Relaxed structures from a DFT study of these cases:
- I in place of one Al atom in the top plane of the Al-terminated Al3Ta(110) surface
- I in place of one Al atom 1.1 Å below the Al-terminated Al3Ta(110) surface
- I in place of one Al atom 4.0 Å below the Al-terminated Al3Ta(110) surface
- I in place of one Al atom 5.3 Å below the Al-terminated Al3Ta(110) surface

They can include metastable forms, forms that only their symmetry keeps from distorting, and reference structures, such as a clean host or a free molecule. Many lattices were held, and may come from another functional. Learned potentials proposed many of the starting structures, and made any amorphous part.

A slab (41 Al, 1 I and 12 Ta atoms), relaxed in rev-vdW-DF2 with the first 18 atoms held:
54
Lattice="8.5481 0 0 -4.2741 8.1571 0 0 0 24.4" pbc="T T F"
Al 2.137 1.359 5.5
Al 6.411 1.359 5.5
Al -2.137 4.079 5.5
Al 2.137 4.079 5.5
Al -2.137 6.798 5.5
Al 2.137 6.798 5.5
Ta 0 0 6.859
Al 4.274 0 6.859
Al 0 2.719 6.859
Ta 4.274 2.719 6.859
Ta 0 5.438 6.859
Al 4.274 5.438 6.859
Al 2.137 1.359 8.219
Al 6.411 1.359 8.219
Al -2.137 4.079 8.219
Al 2.137 4.079 8.219
Al -2.137 6.798 8.219
Al 2.137 6.798 8.219
Ta 4.273 0 9.603
Ta -0.001 2.718 9.601
Al 4.285 2.721 9.586
Al -0.012 5.436 9.586
Ta 4.275 5.437 9.607
Al -4.272 8.155 9.586
Al 2.135 1.357 10.941
Al 6.411 1.36 10.938
Al 2.139 4.078 10.932
Al -2.14 6.795 10.946
Al 2.139 6.794 10.943
Al 6.407 4.079 11.008
Al 4.274 0.001 12.31
Al -0.004 2.723 12.3
Ta 4.27 2.716 12.295
Ta -0.006 5.443 12.293
Al 4.288 5.431 12.332
Ta 4.277 8.149 12.301
Al 2.143 1.352 13.636
Al 6.421 1.369 13.62
Al 2.127 4.093 13.614
Al 2.127 6.802 13.633
Al -2.144 6.774 13.654
Al 6.399 4.075 13.881
Ta 4.294 0.025 15.005
Ta 0.038 2.696 14.963
Ta 4.201 5.488 15.061
Al 0.004 0.022 15.221
Al 4.262 2.746 15.175
Al -0.058 5.427 15.174
Al 6.454 1.487 16.242
Al 2.124 1.411 16.277
Al 2.062 4.094 16.263
Al -2.091 6.94 16.276
Al 2.103 6.859 16.265
I 5.483 5.105 17.854

A slab (41 Al, 1 I and 12 Ta atoms), relaxed in rev-vdW-DF2 with the first 18 atoms held:
54
Lattice="8.5481 0 0 -4.2741 8.1571 0 0 0 24.4" pbc="T T F"
Al 2.137 1.359 5.5
Al 6.411 1.359 5.5
Al -2.137 4.079 5.5
Al 2.137 4.079 5.5
Al -2.137 6.798 5.5
Al 2.137 6.798 5.5
Ta 0 0 6.859
Al 4.274 0 6.859
Al 0 2.719 6.859
Ta 4.274 2.719 6.859
Ta 0 5.438 6.859
Al 4.274 5.438 6.859
Al 2.137 1.359 8.219
Al 6.411 1.359 8.219
Al -2.137 4.079 8.219
Al 2.137 4.079 8.219
Al -2.137 6.798 8.219
Al 2.137 6.798 8.219
Al 0 0 9.581
Ta 4.274 0 9.604
Ta 0 2.72 9.616
Al 4.274 2.72 9.587
Al 0 5.437 9.587
Ta 4.274 5.437 9.616
Al 2.138 1.359 10.936
Al 6.41 1.359 10.936
Al -2.136 6.798 10.936
Al 2.136 6.798 10.936
Al -2.137 4.079 10.954
Al 2.137 4.079 10.954
Ta 0 0 12.265
Al 4.274 0.001 12.301
Al 0 2.697 12.344
Ta 4.274 2.724 12.316
Ta 0 5.434 12.316
Al 4.274 5.46 12.344
Al 2.095 1.339 13.642
Al 6.454 1.339 13.642
Al -2.179 6.819 13.642
Al 2.179 6.819 13.642
Al -2.137 4.079 13.668
Al 2.137 4.079 13.668
Ta 4.274 0.001 14.986
Ta 0.001 2.595 15.067
Al 4.274 2.865 15.115
Al 0 5.295 15.114
Ta 4.274 5.564 15.067
Al 2.387 1.46 16.274
Al 6.162 1.46 16.274
Al -1.888 6.7 16.274
Al 1.888 6.7 16.275
Al -2.137 4.08 16.371
Al 2.137 4.08 16.37
I 0.001 0.003 16.792

A slab (41 Al, 1 I and 12 Ta atoms), relaxed in rev-vdW-DF2 with the first 18 atoms held:
54
Lattice="8.5481 0 0 -4.2741 8.1571 0 0 0 24.4" pbc="T T F"
Al 2.137 1.359 5.5
Al 6.411 1.359 5.5
Al -2.137 4.079 5.5
Al 2.137 4.079 5.5
Al -2.137 6.798 5.5
Al 2.137 6.798 5.5
Ta 0 0 6.859
Al 4.274 0 6.859
Al 0 2.719 6.859
Ta 4.274 2.719 6.859
Ta 0 5.438 6.859
Al 4.274 5.438 6.859
Al 2.137 1.359 8.219
Al 6.411 1.359 8.219
Al -2.137 4.079 8.219
Al 2.137 4.079 8.219
Al -2.137 6.798 8.219
Al 2.137 6.798 8.219
Ta 4.273 0 9.607
Al 8.544 0 9.577
Ta 0 2.722 9.605
Al 4.276 2.717 9.587
Al 0.002 5.44 9.587
Ta 4.274 5.435 9.605
Al 2.14 1.362 10.946
Al -2.137 4.077 10.946
Al 2.137 4.079 10.946
Al -2.135 6.794 10.946
Al 6.41 1.36 10.953
Al 2.136 6.796 10.953
Ta 8.547 0 12.246
Al 4.265 0 12.336
Al 0 2.71 12.33
Ta 4.272 2.72 12.302
Ta -0.002 5.437 12.302
Al 4.274 5.446 12.331
Al 2.127 4.087 13.64
Al 6.401 4.071 13.64
Al 2.1 1.362 13.652
Al 6.464 1.351 13.667
Al -2.174 6.795 13.653
Al 2.19 6.806 13.668
Ta 4.274 -0.001 15.014
Ta -0.02 2.816 15.023
Ta 4.254 5.34 15.024
Al 4.247 2.662 15.262
Al -0.027 5.494 15.262
Al 1.921 1.305 16.257
Al 6.536 1.367 16.327
Al 2.118 4.054 16.277
Al 6.393 4.1 16.277
Al -2.354 6.85 16.258
Al 2.261 6.787 16.328
I 2.522 8.155 18.752

A slab (41 Al, 1 I and 12 Ta atoms), relaxed in rev-vdW-DF2 with the first 18 atoms held:
54
Lattice="8.5481 0 0 -4.2741 8.1571 0 0 0 24.4" pbc="T T F"
Al 2.137 1.359 5.5
Al 6.411 1.359 5.5
Al -2.137 4.079 5.5
Al 2.137 4.079 5.5
Al -2.137 6.798 5.5
Al 2.137 6.798 5.5
Ta 0 0 6.859
Al 4.274 0 6.859
Al 0 2.719 6.859
Ta 4.274 2.719 6.859
Ta 0 5.438 6.859
Al 4.274 5.438 6.859
Al 2.137 1.359 8.219
Al 6.411 1.359 8.219
Al -2.137 4.079 8.219
Al 2.137 4.079 8.219
Al -2.137 6.798 8.219
Al 2.137 6.798 8.219
Ta 4.274 0.014 9.617
Ta 0 2.705 9.617
Al 4.275 2.724 9.597
Al 0.001 5.438 9.573
Ta 4.274 5.438 9.598
Al 4.275 8.153 9.597
Al -2.063 4.049 10.931
Al 2.064 4.049 10.931
Al -2.063 6.827 10.931
Al 2.064 6.827 10.931
Al 2.137 1.36 10.962
Al 6.411 1.36 10.962
Ta 0 0.038 12.345
Al 0.001 2.724 12.343
Ta 4.274 2.681 12.345
Ta 0 5.438 12.333
Al 0.001 8.153 12.343
I 4.276 5.439 12.415
Al 2.137 1.36 13.685
Al 6.411 1.36 13.685
Al -2.045 4.042 13.736
Al 2.046 4.042 13.736
Al -2.045 6.835 13.736
Al 2.046 6.835 13.736
Ta 4.274 0.024 15.063
Ta 0 2.695 15.063
Ta 4.274 5.438 15.118
Al 4.274 2.731 15.306
Al 0 5.438 15.339
Al 4.274 8.145 15.306
Al 2.137 1.359 16.339
Al 6.411 1.36 16.338
Al -2.129 4.079 16.371
Al 2.129 4.079 16.371
Al -2.129 6.797 16.371
Al 2.129 6.797 16.371

A slab (41 Al, 1 I and 12 Ta atoms), relaxed in rev-vdW-DF2 with the first 18 atoms held:
54
Lattice="8.5481 0 0 -4.2741 8.1571 0 0 0 24.4" pbc="T T F"
Al 2.137 1.359 5.5
Al 6.411 1.359 5.5
Al -2.137 4.079 5.5
Al 2.137 4.079 5.5
Al -2.137 6.798 5.5
Al 2.137 6.798 5.5
Ta 0 0 6.859
Al 4.274 0 6.859
Al 0 2.719 6.859
Ta 4.274 2.719 6.859
Ta 0 5.438 6.859
Al 4.274 5.438 6.859
Al 2.137 1.359 8.219
Al 6.411 1.359 8.219
Al -2.137 4.079 8.219
Al 2.137 4.079 8.219
Al -2.137 6.798 8.219
Al 2.137 6.798 8.219
Al 0 0 9.584
Ta 4.274 0 9.647
Al 4.414 2.677 9.561
Al -0.14 5.48 9.56
Ta 0.007 2.749 9.677
Ta 4.267 5.408 9.677
Al 2.134 1.213 10.976
Al 6.408 1.384 10.987
Al -2.137 4.079 10.994
Al -2.134 6.773 10.987
Al 2.139 6.944 10.976
I 2.137 4.078 11.058
Ta 0 0 12.341
Ta 4.269 2.747 12.344
Ta 0.004 5.41 12.344
Al 4.274 0 12.379
Al -0.171 2.672 12.427
Al 4.446 5.485 12.427
Al 6.385 1.335 13.74
Al 2.132 1.379 13.704
Al -2.111 6.822 13.74
Al 2.141 6.777 13.705
Al -2.137 4.079 13.76
Al 2.137 4.078 13.946
Ta 4.274 0 15.068
Ta -0.01 2.721 15.076
Ta 4.283 5.436 15.076
Al -0.001 0 15.34
Al 4.27 2.72 15.359
Al 0.004 5.438 15.36
Al 2.138 1.373 16.375
Al 6.411 1.355 16.379
Al -2.137 4.079 16.392
Al -2.139 6.803 16.379
Al 2.135 6.785 16.376
Al 2.137 4.079 16.537
